Relaxed surfaces of Ba8Ru7O24 (R-3m)

Miller indices refer to the conventional cell with roughly a = 5.7 Å, c = 56.5 Å. A slab's termination, or an adsorbate's site, needn't be the most stable one. Unless it was free, the lattice is the bulk crystal's, which may come from another functional.

A (10-11) slab (24 Ba, 72 O and 21 Ru atoms, net moment 3.8 μB), relaxed in r2SCAN:
117
Lattice="5.7224 0 0 -2.8612 18.9239 0 0 0 30.2193" pbc="T T F"
O 3.315 5.87 6.977
Ru 2.779 7.068 8.129
O 1.219 7.913 8.181
Ba 2.878 3.388 8.275
O 0.063 3.565 8.358
O -1.284 12.552 8.573
O 1.29 12.567 8.561
O 2.858 17.466 8.561
Ba -0.01 17.553 8.658
O 4.022 8.151 8.942
Ru 0.001 13.722 9.076
O 4.348 1.244 9.225
O 1.386 1.221 9.252
Ba -0.004 10.219 9.253
O -1.385 15.243 9.476
O 1.373 15.246 9.469
O 2.654 5.796 9.612
Ba -0.072 5.983 9.704
Ru 0.016 2.52 9.902
Ru 2.852 18.92 10.005
Ru 2.855 16.315 10.12
O 4.261 3.685 10.666
Ba 2.863 12.989 10.679
O 1.479 3.593 10.765
O 1.522 17.685 10.846
O 0.007 13.295 10.885
O -1.544 17.682 10.855
O 0.103 8.199 11.232
Ba 2.905 8.534 11.401
Ru 2.857 4.884 11.464
O -0.022 1.303 11.562
O -1.354 10.918 11.561
O 1.362 10.923 11.57
Ba 2.863 1.283 11.704
O 4.244 6.094 12.047
O 2.854 15.41 12.002
O 1.46 6.013 12.135
Ba -0.004 15.637 12.069
Ru 0.002 11.881 12.398
Ru 0.029 7.372 12.886
O 2.948 3.889 13.114
Ba 0.017 3.728 13.195
O -1.477 13.234 13.182
O 1.483 13.225 13.195
Ba 2.851 18.057 13.467
O 1.386 8.37 13.637
O 4.383 8.393 13.592
O -0.005 18.004 13.608
Ru 2.858 14.443 13.811
O -0.006 11.028 14.008
O 1.533 1.661 14.23
Ba 2.857 10.82 14.224
O 4.215 1.606 14.27
O -1.469 15.716 14.441
O 1.455 15.695 14.436
O -0.017 6.171 14.598
Ba 2.875 6.372 14.663
Ru 2.868 2.933 14.929
Ru 2.861 0.413 15.095
Ru -0.01 16.831 15.259
Ba -0.016 13.389 15.531
O 2.878 13.608 15.565
O 1.399 4.083 15.727
O 4.329 4.062 15.722
O -1.355 18.148 15.947
Ba 0.001 8.933 15.975
O 1.321 18.088 15.985
O 2.864 8.739 16.168
Ru 0.001 5.328 16.375
O 1.473 11.4 16.537
O 2.864 1.76 16.558
O -1.525 11.372 16.579
Ba 0.009 1.721 16.739
O 4.338 6.542 16.99
O 1.375 6.55 16.977
Ba 2.842 16.046 17.029
O -0.111 15.859 17.063
Ru 2.831 12.393 17.3
Ru 2.857 7.887 17.784
O 1.412 13.754 18.032
Ba 2.861 4.122 18.125
O 0.004 4.356 18.137
O -1.378 13.652 18.123
Ba -0.009 18.499 18.52
O 1.494 8.843 18.608
O 4.214 8.849 18.617
Ru 0 14.883 18.718
O 2.878 18.467 18.654
Ba -0.046 11.228 18.783
O 2.756 11.554 18.94
O 1.353 2.07 19.344
O 4.381 2.075 19.337
O 2.851 6.47 19.284
O 1.33 16.169 19.422
Ba -0.004 6.764 19.512
O -1.394 16.052 19.52
Ru 0.001 3.456 20.052
Ru 0.002 0.854 20.203
Ru 2.838 17.236 20.305
Ba 2.931 13.766 20.471
O 0.207 13.936 20.552
O 1.497 4.517 20.711
O 4.231 4.523 20.704
Ba 2.862 9.521 20.945
O -1.523 18.536 21.012
O 1.495 18.567 20.991
Ru 2.857 6.036 21.096
O -1.166 11.603 21.243
Ba 2.867 2.234 21.543
O -0.004 2.291 21.616
O 1.567 7.2 21.611
O 4.142 7.216 21.598
O 2.776 16.148 21.8
Ba -0.026 16.379 21.897
O 1.637 11.841 22.004
Ru 0.079 12.687 22.05
O -0.452 13.892 23.196

A (0001) slab (8 Ba, 24 O and 7 Ru atoms), relaxed in r2SCAN:
39
Lattice="5.7224 0 0 -2.8612 4.9557 0 0 0 32.7663" pbc="T T F"
Ba 0 0 8.078
O 2.861 0.089 8.256
O 1.507 2.434 8.256
O 4.215 2.434 8.256
Ru 2.861 1.652 9.188
Ba 0 3.304 10.315
O 1.376 0.795 10.515
O 4.346 0.795 10.515
O 2.861 3.367 10.515
Ru 0 0 11.598
O 0 1.622 12.771
Ba 2.861 1.652 12.824
O -1.457 4.145 12.771
O 1.457 4.145 12.771
Ru 0 3.304 13.847
O -1.335 2.533 15.083
O 1.335 2.533 15.083
O 0 4.845 15.083
Ba 0 0 15.209
Ru 0 3.304 16.383
Ba 2.861 1.652 17.558
O 0 1.763 17.684
O -1.335 4.074 17.684
O 1.335 4.074 17.684
Ru 0 3.304 18.919
Ba 0 0 19.943
O 2.861 0.03 19.996
O 1.457 2.463 19.996
O 4.266 2.463 19.996
Ru 2.861 1.652 21.168
O 1.485 0.857 22.251
O 4.237 0.857 22.251
O 2.861 3.241 22.251
Ba 0 3.304 22.451
Ru 0 0 23.578
O 0 1.563 24.51
O -1.507 4.174 24.51
O 1.507 4.174 24.51
Ba 2.861 1.652 24.688

A (10-14) slab (24 Ba, 72 O and 21 Ru atoms), relaxed in r2SCAN:
117
Lattice="5.7224 0 0 0 19.9761 0 0 0 29.1399" pbc="T T F"
O 5.574 12.474 7.407
Ba 0.042 5.759 8.012
O 2.904 5.914 8.002
Ba 5.587 15.486 8.027
O 2.812 15.857 8.126
O 2.162 11.121 8.626
O 1.357 0.955 8.746
O 4.444 1.042 8.705
O 0.044 8.215 8.766
O 5.623 18.217 8.792
Ba 2.808 18.467 8.813
Ba 2.894 8.481 8.854
Ru 0.735 12.134 8.852
Ru 0.045 2.435 9.043
O 1.468 3.841 9.237
O 4.349 3.864 9.244
O 1.367 13.785 9.392
O 4.197 13.905 9.509
Ru 2.907 5.103 9.703
Ru 0.017 0.022 9.796
Ru 2.853 15.087 9.867
O 1.482 6.394 10.26
O 4.318 6.399 10.266
O 0.011 11.705 10.423
O 1.264 16.289 10.357
O 4.09 16.44 10.442
Ru 0.052 7.899 10.617
Ru 5.671 17.664 10.71
O 0.052 1.762 10.84
Ba 2.898 1.727 10.904
O 1.427 9.075 11.009
O 4.4 9.085 10.992
O 1.365 19.064 11.009
O 4.35 19.144 10.975
Ba 3.04 11.446 11.301
O 2.906 4.412 11.652
Ba 0.041 4.479 11.762
Ba 5.682 14.327 11.822
O 2.79 14.414 11.783
Ba 2.921 7.319 12.548
O 0.052 7.288 12.622
Ba 2.815 17.24 12.639
O 5.706 17.266 12.723
O 1.562 2.591 13.336
O 4.223 2.57 13.344
O 1.463 12.592 13.297
O 4.231 12.644 13.332
Ba 0.011 0.016 13.364
Ba 0.105 10.095 13.412
O 2.938 9.841 13.514
Ru 2.903 4.008 13.61
O 2.867 19.851 13.568
Ru 2.812 13.787 13.725
O 1.457 5.347 14.012
O 4.371 5.339 14.014
O 1.34 15.285 14.118
O 4.298 15.309 14.123
Ru 2.878 1.641 14.53
Ru 0.065 6.683 14.488
Ru 5.691 16.574 14.571
O 1.457 7.949 14.935
O 4.416 7.972 14.941
O 1.385 17.918 15.046
O 4.299 17.91 15.047
Ru 2.944 9.47 15.334
Ru 2.853 19.249 15.449
O 2.888 3.406 15.491
O 2.818 13.416 15.545
Ba 5.651 13.162 15.647
O 1.532 0.711 15.715
O 4.194 0.69 15.723
Ba 0.023 3.266 15.696
O 1.525 10.614 15.728
O 4.293 10.665 15.764
O 0.051 5.992 16.336
Ba 2.941 6.018 16.42
O 5.703 15.968 16.437
Ba 2.835 15.938 16.511
Ba 0.074 8.93 17.237
O 2.966 8.842 17.275
Ba 5.715 18.778 17.298
O 2.85 18.845 17.407
Ba 2.715 11.811 17.76
O 4.391 4.194 18.05
O 1.406 4.113 18.084
O 1.356 14.171 18.066
O 4.329 14.182 18.051
O 5.703 1.519 18.219
Ba 2.857 1.554 18.156
Ru 0.085 5.594 18.349
Ru 5.704 15.357 18.442
O 1.666 6.816 18.618
O 0.025 11.555 18.645
O 4.492 6.968 18.702
O 1.437 16.857 18.792
O 4.274 16.862 18.799
Ru 2.903 8.169 19.192
Ru 0.016 3.259 19.264
Ru 2.848 18.153 19.356
O 1.559 9.352 19.548
O 4.389 9.472 19.662
O 1.406 19.393 19.814
O 4.288 19.416 19.822
Ru 5.71 0.846 20.017
Ba 2.948 4.79 20.247
Ru 5.017 11.122 20.212
Ba 2.861 14.777 20.205
O 4.398 2.326 20.313
O 0.132 5.04 20.267
O 5.713 15.042 20.293
O 1.311 2.238 20.355
O 3.592 12.135 20.439
O 2.945 7.402 20.933
Ba 0.168 7.775 21.034
Ba 5.714 17.498 21.047
O 2.851 17.343 21.057
O 0.172 10.763 21.658

A (10-11) slab (24 Ba, 72 O and 21 Ru atoms, net moment 2 μB), relaxed in r2SCAN:
117
Lattice="5.7224 0 0 -2.8612 18.9239 0 0 0 32.4142" pbc="T T F"
O -0.544 11.042 7.321
O 1.764 9.668 8.235
Ru 0.44 10.746 8.658
Ba 0.034 2.775 9.448
O 2.874 3.106 9.433
O -1.624 12.285 9.579
O 1.373 12.006 9.666
O 0.043 17.027 9.779
Ba 2.911 17.153 9.791
O -0.147 9.772 10.122
Ru 2.846 13.404 10.189
O 1.499 0.7 10.267
O 4.314 0.735 10.268
O -1.604 14.874 10.507
Ba 2.985 9.972 10.597
O 0.039 5.27 10.726
O 1.377 14.664 10.664
Ba 2.896 5.383 10.787
Ru 2.901 1.983 10.932
Ru 0.036 18.463 11.116
Ru -0.01 15.785 11.322
O 1.393 3.124 11.771
O 4.367 3.158 11.776
Ba -0.042 12.448 11.869
O 2.856 12.733 12.007
O -1.291 17.196 12.001
O 1.335 17.194 11.975
O 2.903 7.7 12.1
Ba 0.052 8.102 12.331
Ru 0.035 4.413 12.42
O 2.896 0.841 12.625
Ba 0.02 0.799 12.785
O 1.486 10.449 12.866
O -1.496 10.467 12.936
O 1.454 5.568 13.079
O 4.358 5.585 13.089
O -0.056 14.898 13.223
Ba 2.836 15.116 13.205
Ru 2.83 11.454 13.642
Ru 2.901 6.912 13.834
Ba 2.887 3.282 14.185
O 0.032 3.443 14.212
O -1.43 12.8 14.409
O 1.339 12.79 14.376
O 1.538 7.926 14.53
O 4.251 7.937 14.54
Ba -0.008 17.57 14.554
O 2.851 17.496 14.723
Ru -0.036 13.984 14.995
O 1.351 1.198 15.296
O 4.406 1.217 15.29
O 2.816 10.631 15.287
Ba -0.02 10.382 15.373
O 2.889 5.745 15.584
Ba 0.035 5.933 15.601
O -1.424 15.255 15.636
O 1.374 15.262 15.621
Ru 0.024 2.5 15.953
Ru -2.859 18.908 16.166
Ru 2.84 16.392 16.388
O 1.489 3.639 16.72
O 4.283 3.637 16.71
Ba 2.827 12.961 16.762
O -0.021 13.153 16.778
Ba 2.88 8.518 17.001
O -1.539 17.675 17.046
O 1.513 17.697 17.04
O 0.039 8.258 17.084
Ru 2.897 4.901 17.36
O 0.015 1.392 17.611
Ba 2.871 1.308 17.776
O -1.391 10.968 17.836
O 1.322 10.966 17.842
O 1.523 6.098 17.99
O 4.291 6.078 17.962
O 2.828 15.458 18.128
Ba -0.023 15.627 18.166
Ru -0.034 11.993 18.537
Ru 0.033 7.433 18.725
Ba 0.028 3.774 19.137
O 2.905 3.958 19.13
O -1.476 13.334 19.273
O 1.427 13.318 19.281
O 4.355 8.415 19.436
O 1.374 8.436 19.504
Ba 2.843 18.116 19.55
O -0.026 18.075 19.707
Ru 2.834 14.496 19.936
Ba 2.81 10.812 20.036
O 4.178 1.678 20.331
O -0.041 11.205 20.272
O 1.53 1.735 20.357
O -0.001 6.152 20.357
Ba 2.903 6.414 20.486
O -1.525 15.781 20.57
O 1.453 15.759 20.57
Ru 2.888 3.083 21.049
Ru 2.847 0.489 21.234
Ru -0.023 16.927 21.396
Ba -0.027 13.549 21.583
O 2.84 13.649 21.634
O 4.475 4.037 21.73
O 1.476 4.216 21.705
Ba -0.129 8.935 21.76
O -1.378 18.243 22.091
O 1.353 18.215 22.075
Ru 0.021 5.509 22.17
O 3.007 9.124 22.263
Ba 0.003 1.784 22.563
O 2.882 1.955 22.635
O 1.475 6.893 22.669
O 4.474 6.594 22.809
O -0.039 15.811 22.93
Ba 2.837 16.148 22.898
Ru 2.411 8.134 23.707
O 1.079 9.197 24.136
O 3.383 7.835 25.052

A (10-14) slab (24 Ba, 72 O and 21 Ru atoms), relaxed in r2SCAN:
117
Lattice="5.7224 0 0 0 19.9761 0 0 0 30.7253" pbc="T T F"
O 0 3.013 8.016
Ba 2.861 2.722 8.163
O 2.861 5.427 8.786
Ba 0 5.575 8.846
O 1.372 0.953 9.473
O 4.351 0.953 9.473
O 1.35 11.027 9.549
O 4.373 11.027 9.549
O 0 8.092 9.554
Ba 2.861 8.822 9.564
O 0 18.226 9.566
Ba 2.861 18.259 9.659
Ru 0 2.328 9.787
Ru 0 12.061 10.116
O 1.465 3.627 10.319
O 4.258 3.627 10.319
O 1.49 13.557 10.524
O 4.233 13.557 10.524
Ru 0 19.901 10.59
Ru 2.861 5.042 10.655
Ru 2.861 14.781 10.881
O 1.453 6.285 11.025
O 4.269 6.285 11.025
O 1.517 16.257 10.966
O 4.206 16.257 10.966
Ru 0 7.815 11.383
Ru 0 17.473 11.394
O 0 1.602 11.694
O 1.346 18.938 11.741
O 4.377 18.938 11.741
O 1.377 8.962 11.789
O 4.345 8.962 11.789
Ba 2.861 1.6 11.897
O 0 11.699 11.903
Ba 2.861 11.49 11.969
O 2.861 4.496 12.607
Ba 0 4.373 12.665
Ba 0 14.325 12.722
O 2.861 14.587 12.747
O 0 7.129 13.411
Ba 2.861 7.295 13.351
Ba 2.861 17.204 13.413
O 0 17.061 13.464
Ba 0 10.153 14.112
Ba 0 19.922 14.125
O 1.524 2.61 14.215
O 4.199 2.61 14.215
O 2.861 9.869 14.226
O 1.5 12.626 14.222
O 4.223 12.626 14.222
O 2.861 19.89 14.312
Ru 2.861 4.027 14.537
Ru 2.861 13.745 14.705
O 1.401 5.313 14.984
O 4.322 5.313 14.984
O 1.389 15.265 15.068
O 4.333 15.265 15.068
Ru 0 6.709 15.326
Ru 2.861 1.638 15.363
Ru 0 16.544 15.4
O 1.389 7.988 15.657
O 4.333 7.988 15.657
O 1.401 17.939 15.741
O 4.322 17.939 15.741
Ru 2.861 9.507 16.02
Ru 2.861 19.226 16.188
O 2.861 3.363 16.413
O 1.524 0.667 16.51
O 4.198 0.667 16.51
O 1.5 10.627 16.503
O 4.223 10.627 16.503
O 2.861 13.384 16.499
Ba 0 3.331 16.6
Ba 0 13.1 16.613
Ba 2.861 6.049 17.312
O 0 6.192 17.261
O 0 16.124 17.315
Ba 2.861 15.958 17.375
O 2.861 8.666 17.978
Ba 0 8.928 18.003
O 2.861 18.757 18.118
Ba 0 18.88 18.06
Ba 2.861 1.676 18.828
O 0 11.554 18.823
Ba 2.861 11.763 18.756
O 1.377 14.29 18.936
O 4.345 14.29 18.936
O 0 1.675 19.031
O 1.346 4.315 18.985
O 4.376 4.315 18.985
Ru 0 5.78 19.332
Ru 0 15.438 19.342
O 1.453 16.968 19.7
O 4.269 16.968 19.7
O 1.517 6.996 19.759
O 4.206 6.996 19.759
Ru 2.861 8.471 19.844
Ru 0 3.352 20.135
Ru 2.861 18.21 20.071
O 1.49 9.695 20.202
O 4.233 9.695 20.202
O 1.465 19.626 20.406
O 4.258 19.626 20.406
Ru 0 11.192 20.609
Ru 0 0.949 20.938
Ba 2.861 4.994 21.067
O 0 5.027 21.159
O 1.35 12.226 21.176
O 4.373 12.226 21.176
Ba 2.861 14.431 21.162
O 0 15.161 21.171
O 1.372 2.323 21.252
O 4.351 2.323 21.252
Ba 0 17.678 21.879
O 2.861 17.826 21.939
Ba 2.861 0.554 22.562
O 0 0.263 22.709

A (10-17) slab (24 Ba, 72 O and 21 Ru atoms), relaxed in r2SCAN:
117
Lattice="5.7224 0 0 -2.8612 22.1155 0 0 0 30.9015" pbc="T T F"
O 0 2.398 8.001
Ba 2.861 2.112 8.226
O 2.861 4.979 8.236
Ba 0 5.033 8.279
O 0 7.694 8.416
Ba 2.861 7.975 8.595
O 1.359 0.597 9.839
O 4.363 0.597 9.839
Ru 0 2.068 9.879
O 1.483 3.479 10.104
O 4.239 3.479 10.104
Ru 2.861 4.889 10.16
O 1.469 6.249 10.239
O 4.253 6.249 10.239
Ru 0 7.777 10.305
O 1.35 9.008 10.416
O 4.373 9.008 10.416
O 2.861 20.082 10.526
Ba 0 20.255 10.558
Ru 2.861 22.02 11.131
O 0 1.784 11.892
O -1.509 13.149 11.94
O 1.509 13.149 11.94
Ba 2.861 1.801 12.097
Ba 0 4.671 12.243
O 2.861 4.801 12.165
Ba 0 10.859 12.152
Ba 2.861 7.736 12.343
Ru 2.861 14.259 12.291
O -1.345 18.566 12.335
O 1.345 18.566 12.335
O 0 7.533 12.387
O -1.369 15.827 12.38
O 1.369 15.827 12.38
Ru 0 17.066 12.52
Ru 2.861 19.789 12.453
O -1.535 21.333 12.47
O 1.535 21.333 12.47
O 2.861 10.389 12.611
O 1.522 3.3 14.128
O 4.2 3.3 14.128
Ru 2.861 4.755 14.146
O 2.861 14.294 14.114
Ba 0 13.987 14.213
O 1.403 6.104 14.308
O 4.319 6.104 14.308
Ru 0 7.556 14.346
O 1.391 8.852 14.423
O 4.332 8.852 14.423
Ru 2.861 10.462 14.406
O 0 17.239 14.376
Ba 2.861 16.983 14.458
O 2.861 19.869 14.537
Ba 0 19.966 14.491
Ba 0 0.676 14.617
O -1.485 11.642 14.626
O 1.485 11.642 14.626
O 2.861 0.682 14.783
Ru 2.861 2.59 15.451
O 2.861 4.498 16.119
Ba 0 4.504 16.286
O -1.376 15.654 16.277
O 1.376 15.654 16.277
Ba 2.861 7.329 16.411
O 0 7.426 16.366
Ba 0 10.312 16.445
O 2.861 10.056 16.527
Ru 0 16.833 16.498
O -1.471 18.443 16.48
O 1.471 18.443 16.48
Ru 2.861 19.74 16.556
O -1.458 21.192 16.594
O 1.458 21.192 16.594
Ba 2.861 13.309 16.691
Ru 2.861 0.425 16.756
O 1.522 1.88 16.775
O 4.201 1.88 16.775
O 0 13.002 16.789
O 0 16.906 18.292
O 1.326 5.962 18.433
O 4.396 5.962 18.433
Ru 2.861 10.229 18.383
Ru 0 7.507 18.45
O 1.492 11.468 18.523
O 4.23 11.468 18.523
O 2.861 19.763 18.516
O 1.516 8.729 18.568
O 4.206 8.729 18.568
Ru 0 13.037 18.612
Ba 0 19.56 18.56
O 2.861 0.379 18.737
Ba 0 0.509 18.66
Ba 2.861 3.379 18.806
Ba 2.861 16.437 18.751
O 0 3.396 19.01
O -1.352 14.146 18.964
O 1.352 14.146 18.964
Ru 0 5.275 19.772
Ba 2.861 7.041 20.345
O 0 7.214 20.377
O -1.511 18.288 20.487
O 1.511 18.288 20.487
Ru 2.861 19.519 20.598
Ru 2.861 0.291 20.743
O -1.392 21.047 20.664
O 1.392 21.047 20.664
O 1.483 1.701 20.799
O 4.239 1.701 20.799
Ru 0 3.112 21.023
O 1.36 4.584 21.063
O 4.363 4.584 21.063
Ba 0 19.321 22.308
O 2.861 19.601 22.487
Ba 0 0.148 22.623
O 2.861 0.201 22.667
Ba 2.861 3.068 22.677
O 0 2.782 22.902

A (1 0 -1 10) slab (24 Ba, 72 O and 21 Ru atoms, net moment 1.1 μB), relaxed in r2SCAN with the first 46 atoms held:
117
Lattice="5.7224 0 0 0 25.0652 0 0 0 27.0172" pbc="T T F"
O 1.471 6.023 11.627
O 4.252 6.023 11.627
Ru 2.861 19.892 11.586
Ru 2.861 4.701 11.719
O 1.402 18.525 11.663
O 4.321 18.525 11.663
Ru 0 17.099 11.837
O 1.459 3.274 11.893
O 4.263 3.274 11.893
O 1.39 15.776 11.929
O 4.332 15.776 11.929
Ru 0 1.907 11.97
O 1.334 0.471 12.205
O 4.389 0.471 12.205
O 1.493 13.001 12.18
O 4.23 13.001 12.18
Ru 2.861 14.218 12.165
Ba 0 10.735 13.02
Ba 2.861 23.085 13.18
O 2.861 10.502 13.32
O 0 23.072 13.34
Ba 2.861 7.798 13.397
O 0 7.702 13.543
Ba 0 20.216 13.498
Ru 0 0 13.641
O 2.861 20.191 13.564
O 2.861 4.874 13.719
O 0 17.363 13.74
Ba 0 4.849 13.785
O 0 1.993 13.943
Ba 2.861 17.267 13.886
O 2.861 14.564 13.963
Ba 2.861 1.98 14.103
Ba 0 14.33 14.263
Ru 2.861 10.848 15.118
O 1.493 12.064 15.103
O 4.23 12.064 15.103
O 1.334 24.595 15.078
O 4.389 24.595 15.078
Ru 0 23.158 15.313
Ru 0 7.967 15.446
O 1.39 9.289 15.354
O 4.332 9.289 15.354
O 1.459 21.791 15.39
O 4.263 21.791 15.39
Ru 2.861 20.365 15.564
O 3.39 15.157 7.647
O 1.696 24.976 7.711
O 4.508 12.345 7.774
O 1.021 2.65 7.904
O 1.116 9.956 8.043
Ru 0.308 1.052 8.188
Ru 3.128 13.529 8.216
O 4.561 24.911 8.201
Ru 3.011 23.729 8.282
O 1.604 12.632 8.393
Ru 5.415 10.791 8.493
O 1.675 22.296 8.464
O 4.003 9.739 8.565
O 4.275 22.164 8.63
Ba 2.858 7.485 9.451
Ba 0.004 19.785 9.544
O 5.713 7.107 9.588
O 2.873 19.72 9.598
Ba 0.051 4.462 9.692
O 2.88 4.529 9.845
Ba 2.906 16.894 9.824
O 0.016 16.994 9.906
Ru 2.893 21.72 9.887
O 5.477 1.74 9.965
O 2.881 14.222 10.044
Ba 2.871 1.559 10.144
O 5.481 11.382 10.223
Ba 0.047 14.097 10.172
O 2.882 23.772 10.21
Ba 0.033 23.553 10.475
Ba 2.743 11.068 10.719
O 4.339 8.749 11.335
O 1.359 8.774 11.29
O 1.497 21.361 11.291
Ru 5.711 7.528 11.396
O 4.233 21.306 11.363
O 1.405 6.53 15.572
O 4.316 6.531 15.571
Ru 2.861 5.18 15.677
O 1.457 19.047 15.66
O 4.272 19.048 15.663
O 1.375 16.282 15.941
O 4.349 16.283 15.941
Ru 0.001 17.513 15.868
O 1.568 3.685 16.042
O 4.154 3.686 16.043
Ba 2.861 13.87 16.613
Ba 5.722 1.354 16.821
O 0 13.738 16.992
O 2.861 10.861 17.129
Ba 0 11.046 17.143
O 2.86 1.155 17.185
O 5.721 23.377 17.223
Ba 2.861 23.49 17.175
Ba 2.861 8.261 17.343
O 5.721 8.035 17.395
Ru 2.861 3.209 17.516
Ba 0 20.563 17.46
O 2.861 20.593 17.458
O 2.861 5.256 17.639
Ba 0 5.262 17.701
O 0.002 17.935 17.684
Ba 2.863 17.437 17.845
Ru 0 14.331 18.726
O 1.511 15.221 18.826
O 4.213 15.222 18.826
O 1.54 2.778 18.928
O 4.181 2.778 18.929
Ru 2.861 1.388 19.161
O 0 12.753 19.482
O 2.86 24.796 19.67

A (1 0 -1 10) slab (24 Ba, 72 O and 21 Ru atoms, net moment 0.2 μB), relaxed in r2SCAN with the first 46 atoms held:
117
Lattice="5.7224 0 0 0 25.0652 0 0 0 27.0172" pbc="T T F"
O 1.471 6.023 11.627
O 4.252 6.023 11.627
Ru 2.861 19.892 11.586
Ru 2.861 4.701 11.719
O 1.402 18.525 11.663
O 4.321 18.525 11.663
Ru 0 17.099 11.837
O 1.459 3.274 11.893
O 4.263 3.274 11.893
O 1.39 15.776 11.929
O 4.332 15.776 11.929
Ru 0 1.907 11.97
O 1.334 0.471 12.205
O 4.389 0.471 12.205
O 1.493 13.001 12.18
O 4.23 13.001 12.18
Ru 2.861 14.218 12.165
Ba 0 10.735 13.02
Ba 2.861 23.085 13.18
O 2.861 10.502 13.32
O 0 23.072 13.34
Ba 2.861 7.798 13.397
O 0 7.702 13.543
Ba 0 20.216 13.498
Ru 0 0 13.641
O 2.861 20.191 13.564
O 2.861 4.874 13.719
O 0 17.363 13.74
Ba 0 4.849 13.785
O 0 1.993 13.943
Ba 2.861 17.267 13.886
O 2.861 14.564 13.963
Ba 2.861 1.98 14.103
Ba 0 14.33 14.263
Ru 2.861 10.848 15.118
O 1.493 12.064 15.103
O 4.23 12.064 15.103
O 1.334 24.595 15.078
O 4.389 24.595 15.078
Ru 0 23.158 15.313
Ru 0 7.967 15.446
O 1.39 9.289 15.354
O 4.332 9.289 15.354
O 1.459 21.791 15.39
O 4.263 21.791 15.39
Ru 2.861 20.365 15.564
O 3.451 15.155 7.68
O 1.7 24.931 7.687
O 4.522 12.327 7.776
O 1.226 2.578 8.02
O 1.137 9.951 8.072
Ru 0.314 1.045 8.202
Ru 3.148 13.52 8.223
O 4.533 24.91 8.166
Ru 3.025 23.731 8.26
O 1.617 12.636 8.385
O 1.682 22.25 8.447
Ru 5.421 10.776 8.498
O 4.013 9.721 8.561
O 4.301 22.166 8.595
Ba 2.86 7.476 9.451
Ba 0.016 19.82 9.511
O 5.715 7.099 9.586
O 2.882 19.733 9.609
Ba 0.076 4.448 9.677
O 2.887 4.54 9.848
Ba 2.911 16.876 9.805
O 0.012 17 9.911
Ru 2.895 21.746 9.854
O 5.473 1.733 9.968
Ba 2.868 1.589 10.112
O 2.869 14.229 10.054
O 5.481 11.382 10.227
Ba 0.051 14.083 10.165
O 2.872 23.792 10.183
Ba 0.024 23.575 10.461
Ba 2.742 11.058 10.711
O 4.339 8.746 11.334
O 1.359 8.771 11.29
O 1.496 21.324 11.293
O 4.225 21.314 11.35
Ru 5.711 7.523 11.393
O 1.405 6.531 15.574
O 4.317 6.532 15.572
Ru 2.861 5.179 15.675
O 1.453 19.046 15.655
O 4.271 19.047 15.653
O 1.374 16.283 15.941
O 4.348 16.284 15.94
Ru 0 17.515 15.869
O 1.568 3.684 16.041
O 4.155 3.685 16.042
Ba 2.861 13.866 16.613
Ba 0 1.356 16.82
O 5.722 13.738 16.992
O 2.861 10.862 17.128
Ba 0 11.042 17.142
O 2.861 1.156 17.184
O 5.721 23.371 17.224
Ba 2.861 23.498 17.17
Ba 2.861 8.258 17.342
O 5.721 8.037 17.396
Ru 2.861 3.21 17.515
Ba 0 20.567 17.456
O 2.861 20.584 17.454
O 2.861 5.256 17.638
Ba 0 5.262 17.7
O 5.722 17.937 17.684
Ba 2.861 17.433 17.847
Ru 5.722 14.33 18.726
O 1.509 15.222 18.825
O 4.211 15.222 18.825
O 1.54 2.78 18.928
O 4.182 2.779 18.929
Ru 2.861 1.389 19.16
O -0.001 12.754 19.483
O 2.861 24.796 19.667
